Relaxed surfaces of Sr2Ge (P-62m)

Miller indices refer to the conventional cell with roughly a = 8.5 Å, c = 4.9 Å. A slab's termination, or an adsorbate's site, needn't be the most stable one. Unless it was free, the lattice is the bulk crystal's, which may come from another functional.

A (10-10) slab (6 Ge and 12 Sr atoms), relaxed in r2SCAN:
18
Lattice="4.9712 0 0 0 8.4053 0 0 0 28.7199" pbc="T T F"
Sr 2.486 1.168 7.292
Ge 0 0.03 8.56
Sr 0 5.396 8.606
Sr 0 2.271 10.645
Ge 2.486 4.44 10.677
Sr 2.486 7.808 10.817
Sr 0 5.49 12.542
Ge 0 0.22 13.167
Sr 2.486 2.627 13.731
Sr 2.486 6.83 14.989
Ge 0 4.423 15.553
Sr 0 1.288 16.178
Sr 2.486 3.605 17.903
Ge 2.486 0.237 18.043
Sr 0 6.474 18.075
Sr 0 1.193 20.114
Ge 0 4.232 20.16
Sr 2.486 5.371 21.428

A (0001) slab (9 Ge and 18 Sr atoms), relaxed in r2SCAN with the first 9 atoms held:
27
Lattice="8.4053 0 0 -4.2027 7.2792 0 0 0 27.8281" pbc="T T F"
Sr 2.178 0 12.671
Sr -1.089 1.887 12.671
Ge 4.203 2.426 12.671
Ge 0 4.853 12.671
Sr 3.113 5.393 12.671
Ge 0 0 15.157
Sr 4.918 0 15.157
Sr 1.744 3.02 15.157
Sr -2.459 4.259 15.157
Sr 2.539 0 7.452
Sr -1.269 2.199 7.452
Sr 2.933 5.081 7.452
Ge 4.203 2.426 8.28
Ge 0 4.853 8.28
Ge 0 0 10.033
Sr 5.04 0 10.189
Sr 1.683 2.914 10.189
Sr -2.52 4.365 10.189
Sr 2.197 0 17.66
Sr -1.098 1.902 17.66
Sr 3.104 5.377 17.66
Ge 4.203 2.426 18.037
Ge 0 4.853 18.037
Ge 0 0 19.975
Sr 5.172 0 20.096
Sr 1.617 2.8 20.096
Sr -2.586 4.479 20.096

A (10-11) slab (9 Ge and 18 Sr atoms), relaxed in r2SCAN with the first 11 atoms held:
27
Lattice="8.4053 0 0 4.2027 8.8148 0 0 0 27.3664" pbc="T T F"
Sr 5.946 7.722 11.456
Sr 2.178 2.804 11.805
Sr 10.149 6.7 12.154
Sr 7.316 1.246 12.869
Ge 4.203 0.8 13.174
Sr 4.918 4.205 13.858
Ge 8.405 4.205 13.858
Ge 4.203 7.611 14.542
Sr 7.316 7.165 14.846
Sr 1.744 1.711 15.561
Sr 10.584 5.607 15.91
Sr 6.577 8.451 7.564
Sr 10.19 3.953 8.302
Sr 11.521 7.418 8.618
Ge 8.583 6.943 9.259
Ge 8.661 1.316 9.612
Sr 4.888 1.263 9.991
Sr 7.133 4.368 10.331
Ge 4.064 4.863 10.381
Sr 5.972 0.648 16.312
Ge 4.056 3.534 17.281
Sr 7.104 4.09 17.35
Ge 8.432 7.024 17.87
Sr 4.94 7.39 17.897
Ge 8.903 1.724 18.48
Sr 3.54 0.99 19.211
Sr 10.131 4.517 19.364

A (11-20) slab (9 Ge and 18 Sr atoms), relaxed in r2SCAN with the first 9 atoms held:
27
Lattice="4.9712 0 0 0 14.5584 0 0 0 27.073" pbc="T T F"
Sr 0 1.887 11.903
Sr 0 12.672 11.903
Ge 2.486 0 12.992
Ge 0 4.853 12.992
Ge 0 9.706 12.992
Sr 2.486 7.279 13.707
Sr 2.486 3.02 14.736
Sr 2.486 11.538 14.736
Sr 0 0 15.17
Sr 0 5.283 7.437
Sr 0 9.276 7.437
Ge 2.486 7.279 8.62
Sr 2.486 0 8.838
Ge 0 2.524 8.902
Ge 0 12.035 8.902
Sr 2.486 4.215 10.315
Sr 2.486 10.343 10.315
Sr 0 7.279 10.806
Sr 0 5.43 16.157
Sr 0 9.129 16.157
Ge 0 2.432 17.326
Ge 0 12.127 17.326
Ge 2.486 7.279 17.361
Sr 2.486 0 17.977
Sr 2.486 3.89 18.764
Sr 2.486 10.668 18.764
Sr 0 7.279 19.579
